Relaxed surfaces of Sc2GaZnCuO6 (R3m)

Miller indices refer to the conventional cell with roughly a = 3.2 Å, c = 42.7 Å. A slab's termination, or an adsorbate's site, needn't be the most stable one. Unless it was free, the lattice is the bulk crystal's, which may come from another functional.

A (10-11) slab (4 Cu, 4 Ga, 24 O, 8 Sc and 4 Zn atoms), relaxed in r2SCAN with the first 17 atoms held:
44
Lattice="3.2549 0 0 -1.6275 14.1867 0 0 0 25.7368" pbc="T T F"
O 1.627 13.323 10.919
Cu 1.627 11.508 11.04
O 1.627 9.674 11.161
Sc 1.627 6.114 11.398
O 1.627 3.157 11.594
Sc 1.627 0.198 11.79
O 0 5.177 12.402
Ga 0 3.219 12.532
O 0 1.261 12.661
Zn 1.627 9.213 13.075
O 1.627 7.258 13.205
O 0 13.51 13.732
Cu 0 11.695 13.852
O 0 9.86 13.974
Sc 0 6.3 14.21
O 0 3.344 14.407
Sc 0 0.384 14.603
O 1.628 6.581 7.691
Zn 1.628 8.409 7.864
O 0 9.387 8.296
Cu 0 11.25 8.324
O 0 13.059 8.262
O 0 3.267 8.713
Sc 0 5.64 8.655
Sc 1.627 14.015 9.01
Ga 1.627 3.002 9.605
O 1.627 1.065 9.791
O 1.628 4.988 9.756
Zn 0 8.998 10.304
O 0 7.06 10.374
Ga 1.627 3.41 15.266
O 1.627 5.362 15.256
O 1.627 1.466 15.429
Zn 0 9.553 15.988
O 0 7.394 16.174
Cu 1.627 12.06 16.63
O 1.627 10.241 16.678
O 1.627 13.92 16.745
Sc 1.628 6.378 17.001
O 1.628 3.387 17.127
Sc 1.628 0.934 17.406
Ga 0 3.613 18.067
O 0 5.434 18.084
O 0 1.828 18.486

A (10-17) slab (4 Cu, 4 Ga, 24 O, 8 Sc and 4 Zn atoms), relaxed in r2SCAN with the first 18 atoms held:
44
Lattice="3.2549 0 0 -1.6275 15.609 0 0 0 25.151" pbc="T T F"
O 1.627 15.503 10.826
Ga 0 4.283 10.859
Sc 1.627 1.198 11.256
Sc 0 7.762 11.314
Cu 1.627 13.853 11.592
O 0 2.504 11.685
Zn 0 11.258 11.762
O 1.627 12.186 12.367
O 0 5.075 12.563
O 1.627 7.25 12.588
O 0 9.482 12.588
O 1.627 1.081 13.382
Ga 1.627 5.471 13.415
Sc 0 2.386 13.813
Sc 1.627 8.95 13.871
Cu 0 15.041 14.149
O 1.627 3.692 14.242
Zn 1.627 12.446 14.319
O 0 3.267 7.626
O 0 7.748 7.918
O 0 14.337 8.308
Ga 1.627 2.977 8.353
Sc 1.628 6.985 8.692
Sc 1.627 15.434 8.786
Cu 0 12.708 9.041
O 1.627 1.223 9.079
Zn 1.627 10.062 9.301
O 0 11.014 9.726
O 1.627 3.834 10.05
O 0 6.101 10.064
O 1.627 8.44 10.205
O 0 13.385 14.949
O 1.627 10.634 15.031
O 1.627 6.052 15.188
O 0 8.279 15.228
Ga 0 6.619 15.979
O 0 2.572 16.062
Sc 1.627 3.946 16.272
Sc 0 9.948 16.535
Cu 0 0.877 16.707
Zn 0 14.31 16.686
O 0 5.102 16.998
O 1.627 14.811 17.418
O 1.627 9.538 17.49

A (0001) slab (1 Cu, 1 Ga, 6 O, 2 Sc and 1 Zn atoms), relaxed in r2SCAN with the first 4 atoms held:
11
Lattice="3.2549 0 0 -1.6275 2.8189 0 0 0 27.0935" pbc="T T F"
O 1.627 0.94 11.436
Zn 1.627 0.94 13.395
O 0 0 13.981
Cu 0 0 15.82
O 0 0 7.088
Ga 0 1.879 7.484
O 0 1.879 9.394
Sc 0 0 10.487
O 0 0 17.567
Sc 0 1.879 18.788
O 1.627 0.94 19.55

A (11-20) slab (7 Cu, 7 Ga, 42 O, 14 Sc and 7 Zn atoms), relaxed in r2SCAN:
77
Lattice="5.6377 0 0 1.8792 14.1556 0 0 0 24.6648" pbc="T T F"
O 1.651 4.787 7.311
O 5.427 2.6 7.438
O 1.946 1.136 7.451
O 3.865 6.915 7.533
O 5.661 9.63 7.5
O 5.961 13.259 7.524
Ga 1.626 2.951 7.561
Sc 5.648 5.982 7.608
Cu 5.786 11.45 7.615
Sc 5.596 0.392 7.658
Zn 4.027 8.773 7.772
O 4.767 4.906 9.001
Sc 2.819 5.747 8.975
O 0.999 6.933 9.026
Zn 6.632 8.96 9.031
O 2.792 13.242 8.991
Sc 4.718 14.061 8.959
Ga 4.617 2.952 9.069
O 2.758 3.229 9.102
O 2.852 9.557 9.088
Cu 2.796 11.409 9.051
O 4.593 1.04 9.295
O 1.82 1.027 10.647
O 3.766 6.915 10.627
Ga 1.836 2.962 10.721
O 5.595 3.123 10.704
Sc 5.631 5.869 10.746
Zn 3.787 8.872 10.705
O 5.66 9.481 10.688
Cu 5.614 11.331 10.696
O 5.591 13.149 10.744
Sc 1.871 14.047 10.74
O 1.88 4.958 10.77
Sc 2.813 0.146 12.332
O 4.769 1.003 12.332
O 2.811 2.834 12.332
Ga 4.686 2.954 12.332
O 4.627 4.954 12.332
Sc 2.804 6.031 12.332
O 6.517 6.966 12.332
Zn 6.571 8.939 12.332
O 2.843 9.449 12.332
Cu 2.883 11.299 12.332
O 2.872 13.123 12.332
Ga 1.836 2.962 13.944
O 1.88 4.958 13.895
Sc 5.631 5.869 13.918
O 5.591 13.149 13.921
Sc 1.871 14.047 13.924
O 1.82 1.027 14.018
O 5.595 3.123 13.96
O 3.766 6.915 14.037
Zn 3.787 8.872 13.96
O 5.66 9.481 13.977
Cu 5.614 11.331 13.969
O 4.593 1.04 15.37
Ga 4.617 2.952 15.596
O 2.758 3.229 15.563
O 0.999 6.933 15.638
Zn 6.632 8.96 15.634
O 2.852 9.557 15.577
Cu 2.796 11.409 15.614
O 4.767 4.906 15.664
Sc 2.819 5.747 15.69
O 2.792 13.242 15.674
Sc 4.718 14.061 15.705
Zn 4.027 8.773 16.892
Sc 5.596 0.392 17.007
Ga 1.626 2.951 17.104
Sc 5.648 5.982 17.056
O 3.865 6.915 17.131
Cu 5.786 11.45 17.05
O 5.961 13.259 17.141
O 1.946 1.136 17.214
O 5.427 2.6 17.227
O 5.661 9.63 17.165
O 1.651 4.787 17.354

A (0 1 -1 11) slab (5 Cu, 5 Ga, 30 O, 10 Sc and 5 Zn atoms), relaxed in r2SCAN with the first 29 atoms held:
55
Lattice="3.2549 0 0 1.6275 17.5274 0 0 0 28.9006" pbc="T T F"
O 1.627 8.97 11.883
O 3.255 1.19 12.02
O 3.255 4.354 12.003
Sc 3.255 17.338 12.176
O 3.255 11.144 12.307
O 1.627 15.975 12.344
O 1.627 13.283 12.705
Cu 3.255 5.839 13.087
Zn 3.255 2.772 13.175
Sc 3.255 9.225 13.233
Ga 3.255 12.728 13.464
O 3.255 7.308 14.16
O 1.627 2.692 14.28
O 3.255 17.055 14.296
Sc 1.627 15.676 14.452
O 1.627 9.482 14.583
O 3.255 14.313 14.621
O 3.255 11.62 14.982
Cu 1.627 4.177 15.364
Zn 1.627 1.11 15.452
Sc 1.627 7.563 15.509
Ga 1.627 11.066 15.741
O 1.627 5.646 16.436
O 3.255 1.03 16.556
O 1.627 15.393 16.573
Sc 3.255 14.013 16.729
O 3.255 7.819 16.86
O 1.627 12.651 16.897
O 1.627 9.958 17.258
O 3.151 7.682 7.566
Zn 1.55 7.001 8.205
Cu 3.198 9.146 8.643
O 3.249 10.589 9.72
O 1.012 6.032 9.775
O 3.255 14.443 10.448
Cu 1.297 7.519 10.815
Sc 1.622 10.767 10.921
Zn 1.726 4.927 11.059
Ga 1.628 14.451 11.23
Cu 3.255 2.601 17.528
Zn 1.627 16.946 17.573
Sc 3.255 5.967 17.868
Ga 3.255 9.519 17.998
O 3.255 4.033 18.573
O 3.255 13.838 18.75
O 3.255 11.071 19.116
Sc 1.627 12.584 19.13
O 1.627 6.202 19.356
O 3.255 8.304 19.393
Sc 1.627 4.279 20.218
Ga 1.627 7.883 20.22
Sc 3.255 10.666 21.104
O 1.627 11.899 21.092
O 3.255 4.203 21.233
O 1.627 9.21 21.427

A (1 0 -1 10) slab (5 Cu, 5 Ga, 30 O, 10 Sc and 5 Zn atoms), relaxed in r2SCAN with the first 23 atoms held:
55
Lattice="3.2549 0 0 0 16.9903 0 0 0 28.3665" pbc="T T F"
O 0 10.969 11.848
O 0 3.722 12.147
Sc 1.627 12.323 12.077
O 0 13.679 12.305
O 1.627 1.517 12.483
O 0 16.353 12.785
Cu 0 9.453 12.854
Zn 1.627 6.913 13.412
Sc 1.627 3.39 13.495
Ga 1.627 16.872 13.568
O 0 7.921 13.871
O 1.627 12.528 14.197
Sc 0 13.882 14.426
O 1.627 5.281 14.496
O 1.627 15.238 14.653
O 0 3.075 14.832
O 1.627 0.921 15.134
Cu 1.627 11.012 15.203
Sc 0 4.949 15.844
Zn 0 8.472 15.761
Ga 0 1.441 15.917
O 1.627 9.48 16.219
O 0 14.086 16.545
O 0 0.919 7.512
O 0 13.639 8.164
Sc 1.627 0.81 8.526
Ga 1.627 13.619 8.922
O 1.627 9.423 9.588
Sc 0 10.624 9.83
O 1.627 2.354 9.893
O 0 0.04 10.048
O 1.627 12.005 9.954
O 1.627 14.763 10.441
Cu 1.627 7.923 10.541
Sc 0 1.836 11.004
Ga 0 15.465 11.051
Zn 0 5.331 11.248
O 1.627 6.336 11.475
O 0 6.786 16.719
Sc 1.627 15.467 16.724
O 0 16.782 16.991
O 1.627 4.513 17.34
O 0 2.281 17.577
Cu 0 12.619 17.595
Zn 1.627 10.496 17.83
Ga 1.627 2.95 18.276
Sc 1.627 6.403 18.324
O 0 11.069 18.684
Sc 0 0.344 18.964
O 1.627 15.959 18.981
O 0 6.319 19.358
O 1.627 1.605 19.511
Cu 1.627 14.386 19.878
Zn 0 12.214 20.311
O 1.627 12.862 20.883

A (01-18) slab (5 Cu, 5 Ga, 30 O, 10 Sc and 5 Zn atoms), relaxed in r2SCAN with the first 26 atoms held:
55
Lattice="3.2549 0 0 0 16.0276 0 0 0 29.1739" pbc="T T F"
O 1.627 10.305 11.655
O 0 12.517 11.765
O 1.627 14.691 11.856
O 0 5.753 12.429
Ga 0 14.25 12.686
O 0 2.624 12.895
Sc 0 10.749 12.955
Sc 1.627 1.28 13.245
Cu 0 7.377 13.292
O 0 15.983 13.606
Zn 0 4.354 13.814
O 0 8.983 14.145
O 1.627 11.195 14.255
O 0 13.369 14.346
O 1.627 4.431 14.919
Ga 1.627 12.928 15.175
O 1.627 1.302 15.385
Sc 1.627 9.427 15.444
Sc 0 15.986 15.735
Cu 1.627 6.055 15.781
O 1.627 14.661 16.095
Zn 1.627 3.032 16.304
O 1.627 7.661 16.634
O 0 9.873 16.745
O 1.627 12.047 16.835
O 0 3.109 17.408
O 0 8.626 7.465
Cu 0 10.137 8.325
Zn 0 7.56 8.936
O 0 11.662 9.278
O 0 15.43 9.505
O 1.627 7.068 9.92
Ga 1.627 15.705 10.233
Sc 1.627 11.994 10.439
O 1.627 3.918 10.519
Cu 1.627 8.677 10.85
Sc 0 2.782 10.868
O 1.627 1.36 11.075
Zn 1.627 5.676 11.284
Ga 0 11.601 17.587
O 0 0.015 17.944
Sc 0 8.045 17.948
Cu 0 4.787 18.175
Sc 1.627 14.627 18.353
O 0 13.34 18.481
Zn 0 1.713 18.722
O 0 6.355 19.036
O 1.627 8.653 19.34
O 0 10.895 19.307
Ga 1.627 10.331 20.106
O 1.627 14.28 20.354
Sc 1.627 6.936 20.602
Sc 0 13.012 20.551
O 1.627 11.738 21.229
O 0 7.216 21.579
